Relaxed structures from a DFT study of HCO adsorbed on Pt(111)

They can include metastable forms and reference structures, such as a clean host or a free molecule. Learned potentials proposed many of the starting structures, and made any amorphous part.

A slab (CHOPt76), relaxed in rev-vdW-DF2 with the first 38 atoms held:
79
Lattice="12.1874 0 0 -6.0937 10.5546 0 0 0 22.5" pbc="T T F"
Pt 0 0 6
Pt 4.811 0.555 6
Pt 9.622 1.111 6
Pt 2.245 1.667 6
Pt 7.056 2.222 6
Pt -0.321 2.777 6
Pt 4.49 3.333 6
Pt 9.301 3.889 6
Pt 1.924 4.444 6
Pt 6.735 5 6
Pt -0.641 5.555 6
Pt 4.169 6.111 6
Pt -3.207 6.666 6
Pt 1.604 7.222 6
Pt 6.414 7.777 6
Pt -0.962 8.333 6
Pt 3.849 8.888 6
Pt -3.528 9.444 6
Pt 1.283 9.999 6
Pt 3.207 0.37 8.283
Pt 8.018 0.926 8.283
Pt 0.641 1.481 8.283
Pt 5.452 2.037 8.283
Pt 10.263 2.592 8.283
Pt 2.886 3.148 8.283
Pt 7.697 3.703 8.283
Pt 0.321 4.259 8.283
Pt 5.132 4.814 8.283
Pt -2.245 5.37 8.283
Pt 2.566 5.925 8.283
Pt 7.377 6.481 8.283
Pt 0 7.036 8.283
Pt 4.811 7.592 8.283
Pt -2.566 8.147 8.283
Pt 2.245 8.703 8.283
Pt -5.132 9.258 8.283
Pt -0.321 9.814 8.283
Pt 4.49 10.369 8.283
Pt 1.617 0.192 10.542
Pt 6.424 0.738 10.538
Pt 11.236 1.3 10.535
Pt 3.859 1.859 10.538
Pt 8.669 2.409 10.539
Pt 1.304 2.974 10.541
Pt 6.101 3.513 10.533
Pt -1.269 4.077 10.539
Pt 8.352 5.19 10.532
Pt 0.98 5.741 10.545
Pt -1.592 6.855 10.536
Pt 0.659 8.513 10.538
Pt -1.916 9.626 10.536
Pt 2.895 10.183 10.524
Pt 3.555 4.657 10.591
Pt 5.775 6.295 10.556
Pt 3.231 7.39 10.576
Pt -4.183 7.963 10.581
Pt 5.467 9.071 10.555
Pt 0.028 0.031 12.827
Pt 4.841 0.563 12.832
Pt 9.65 1.133 12.832
Pt 2.274 1.686 12.838
Pt 7.084 2.224 12.833
Pt -0.293 2.797 12.832
Pt 4.519 3.328 12.837
Pt 9.344 3.892 12.834
Pt 1.948 4.454 12.846
Pt 6.802 4.97 12.798
Pt -0.605 5.57 12.835
Pt -3.15 6.664 12.839
Pt 1.612 7.243 12.84
Pt -0.94 8.35 12.836
Pt 3.84 8.949 12.806
Pt -3.484 9.474 12.841
Pt 1.3 10.018 12.834
Pt 6.486 7.794 12.884
Pt 4.207 6.133 13.01
C 4.781 6.587 14.81
O 5.759 7.304 15.031
H 4.205 6.179 15.668

A slab (CHOPt76), relaxed in rev-vdW-DF2 with the first 38 atoms held:
79
Lattice="12.1874 0 0 -6.0937 10.5546 0 0 0 22.5" pbc="T T F"
Pt 0 0 6
Pt 4.811 0.555 6
Pt 9.622 1.111 6
Pt 2.245 1.667 6
Pt 7.056 2.222 6
Pt -0.321 2.777 6
Pt 4.49 3.333 6
Pt 9.301 3.889 6
Pt 1.924 4.444 6
Pt 6.735 5 6
Pt -0.641 5.555 6
Pt 4.169 6.111 6
Pt -3.207 6.666 6
Pt 1.604 7.222 6
Pt 6.414 7.777 6
Pt -0.962 8.333 6
Pt 3.849 8.888 6
Pt -3.528 9.444 6
Pt 1.283 9.999 6
Pt 3.207 0.37 8.283
Pt 8.018 0.926 8.283
Pt 0.641 1.481 8.283
Pt 5.452 2.037 8.283
Pt 10.263 2.592 8.283
Pt 2.886 3.148 8.283
Pt 7.697 3.703 8.283
Pt 0.321 4.259 8.283
Pt 5.132 4.814 8.283
Pt -2.245 5.37 8.283
Pt 2.566 5.925 8.283
Pt 7.377 6.481 8.283
Pt 0 7.036 8.283
Pt 4.811 7.592 8.283
Pt -2.566 8.147 8.283
Pt 2.245 8.703 8.283
Pt -5.132 9.258 8.283
Pt -0.321 9.814 8.283
Pt 4.49 10.369 8.283
Pt 1.617 0.181 10.536
Pt 11.238 1.293 10.536
Pt 3.867 1.849 10.536
Pt 1.292 2.964 10.53
Pt 3.544 4.627 10.536
Pt 0.975 5.738 10.529
Pt -1.587 6.854 10.537
Pt 3.234 7.398 10.534
Pt -4.155 7.958 10.536
Pt 0.662 8.529 10.538
Pt 5.473 9.056 10.539
Pt -1.902 9.636 10.538
Pt 2.905 10.179 10.535
Pt 6.443 0.766 10.569
Pt 8.662 2.407 10.57
Pt 6.117 3.516 10.564
Pt -1.306 4.071 10.597
Pt 8.342 5.178 10.569
Pt 5.804 6.265 10.569
Pt 4.834 0.559 12.84
Pt 9.673 1.092 12.813
Pt 2.275 1.659 12.829
Pt -0.231 2.755 12.839
Pt 4.465 3.333 12.822
Pt 1.958 4.458 12.833
Pt -0.555 5.604 12.839
Pt 4.19 6.124 12.842
Pt -3.161 6.693 12.811
Pt 1.647 7.243 12.826
Pt 6.453 7.759 12.836
Pt -0.914 8.357 12.833
Pt 3.888 8.886 12.829
Pt -3.492 9.448 12.83
Pt 1.321 10.031 12.834
Pt -6.05 10.539 12.831
Pt 9.487 3.91 12.887
Pt 7.049 2.238 12.961
Pt 6.729 4.989 12.961
C 7.349 3.667 14.468
O 8.58 3.809 14.807
H 6.625 3.582 15.302

A slab (CHOPt76), relaxed in rev-vdW-DF2 with the first 38 atoms held:
79
Lattice="12.1874 0 0 -6.0937 10.5546 0 0 0 22.5" pbc="T T F"
Pt 0 0 6
Pt 4.811 0.555 6
Pt 9.622 1.111 6
Pt 2.245 1.667 6
Pt 7.056 2.222 6
Pt -0.321 2.777 6
Pt 4.49 3.333 6
Pt 9.301 3.889 6
Pt 1.924 4.444 6
Pt 6.735 5 6
Pt -0.641 5.555 6
Pt 4.169 6.111 6
Pt -3.207 6.666 6
Pt 1.604 7.222 6
Pt 6.414 7.777 6
Pt -0.962 8.333 6
Pt 3.849 8.888 6
Pt -3.528 9.444 6
Pt 1.283 9.999 6
Pt 3.207 0.37 8.283
Pt 8.018 0.926 8.283
Pt 0.641 1.481 8.283
Pt 5.452 2.037 8.283
Pt 10.263 2.592 8.283
Pt 2.886 3.148 8.283
Pt 7.697 3.703 8.283
Pt 0.321 4.259 8.283
Pt 5.132 4.814 8.283
Pt -2.245 5.37 8.283
Pt 2.566 5.925 8.283
Pt 7.377 6.481 8.283
Pt 0 7.036 8.283
Pt 4.811 7.592 8.283
Pt -2.566 8.147 8.283
Pt 2.245 8.703 8.283
Pt -5.132 9.258 8.283
Pt -0.321 9.814 8.283
Pt 4.49 10.369 8.283
Pt 1.606 0.182 10.538
Pt 6.419 0.728 10.537
Pt 11.228 1.293 10.541
Pt 3.852 1.846 10.541
Pt 8.661 2.403 10.54
Pt 1.286 2.966 10.538
Pt 6.095 3.513 10.54
Pt -1.276 4.074 10.538
Pt 3.53 4.628 10.542
Pt 8.339 5.181 10.54
Pt 5.767 6.295 10.538
Pt -1.599 6.847 10.542
Pt -4.169 7.958 10.54
Pt 5.45 9.067 10.536
Pt -1.915 9.62 10.536
Pt 2.887 10.179 10.543
Pt 0.974 5.756 10.573
Pt 3.19 7.401 10.58
Pt 0.659 8.495 10.582
Pt 0.01 0.005 12.832
Pt 4.819 0.559 12.832
Pt 9.629 1.115 12.834
Pt 2.252 1.665 12.833
Pt 7.06 2.229 12.832
Pt -0.315 2.781 12.832
Pt 4.496 3.336 12.833
Pt 9.303 3.891 12.831
Pt 1.934 4.432 12.829
Pt 6.745 5.002 12.832
Pt -0.643 5.552 12.83
Pt 4.187 6.108 12.837
Pt -3.204 6.671 12.831
Pt 6.419 7.781 12.832
Pt -0.97 8.344 12.831
Pt 3.862 8.899 12.83
Pt -3.526 9.451 12.83
Pt 1.288 10.017 12.838
Pt 1.603 7.225 13.062
C 1.561 7.174 15.044
H 2.39 7.781 15.481
O 0.763 6.581 15.709

A slab (CHOPt76), relaxed in rev-vdW-DF2 with the first 38 atoms held:
79
Lattice="12.1874 0 0 -6.0937 10.5546 0 0 0 22.5" pbc="T T F"
Pt 0 0 6
Pt 4.811 0.555 6
Pt 9.622 1.111 6
Pt 2.245 1.667 6
Pt 7.056 2.222 6
Pt -0.321 2.777 6
Pt 4.49 3.333 6
Pt 9.301 3.889 6
Pt 1.924 4.444 6
Pt 6.735 5 6
Pt -0.641 5.555 6
Pt 4.169 6.111 6
Pt -3.207 6.666 6
Pt 1.604 7.222 6
Pt 6.414 7.777 6
Pt -0.962 8.333 6
Pt 3.849 8.888 6
Pt -3.528 9.444 6
Pt 1.283 9.999 6
Pt 3.207 0.37 8.283
Pt 8.018 0.926 8.283
Pt 0.641 1.481 8.283
Pt 5.452 2.037 8.283
Pt 10.263 2.592 8.283
Pt 2.886 3.148 8.283
Pt 7.697 3.703 8.283
Pt 0.321 4.259 8.283
Pt 5.132 4.814 8.283
Pt -2.245 5.37 8.283
Pt 2.566 5.925 8.283
Pt 7.377 6.481 8.283
Pt 0 7.036 8.283
Pt 4.811 7.592 8.283
Pt -2.566 8.147 8.283
Pt 2.245 8.703 8.283
Pt -5.132 9.258 8.283
Pt -0.321 9.814 8.283
Pt 4.49 10.369 8.283
Pt 1.611 0.182 10.543
Pt 11.23 1.293 10.54
Pt 8.66 2.404 10.538
Pt 1.295 2.954 10.537
Pt 6.098 3.516 10.543
Pt -1.277 4.072 10.538
Pt 3.534 4.618 10.536
Pt 8.345 5.185 10.541
Pt 0.968 5.735 10.541
Pt 5.777 6.295 10.54
Pt -1.598 6.857 10.539
Pt 3.209 7.404 10.54
Pt -4.159 7.964 10.537
Pt 0.644 8.517 10.542
Pt 5.456 9.071 10.54
Pt 2.884 10.185 10.537
Pt 6.4 0.738 10.574
Pt 3.868 1.83 10.582
Pt -1.909 9.646 10.578
Pt 0.011 0.008 12.833
Pt 9.635 1.116 12.831
Pt 2.244 1.678 12.838
Pt 7.076 2.236 12.83
Pt -0.314 2.788 12.831
Pt 4.498 3.357 12.832
Pt 9.317 3.898 12.832
Pt 1.936 4.45 12.831
Pt 6.748 5.008 12.832
Pt -0.629 5.558 12.833
Pt 4.18 6.121 12.831
Pt -3.196 6.676 12.833
Pt 1.615 7.226 12.833
Pt 6.424 7.784 12.831
Pt -0.95 8.326 12.837
Pt 3.866 8.892 12.831
Pt -3.522 9.445 12.831
Pt 1.309 9.997 12.828
Pt 4.825 0.568 13.061
C 4.904 0.616 15.041
H 4.058 0.041 15.49
O 5.732 1.178 15.695
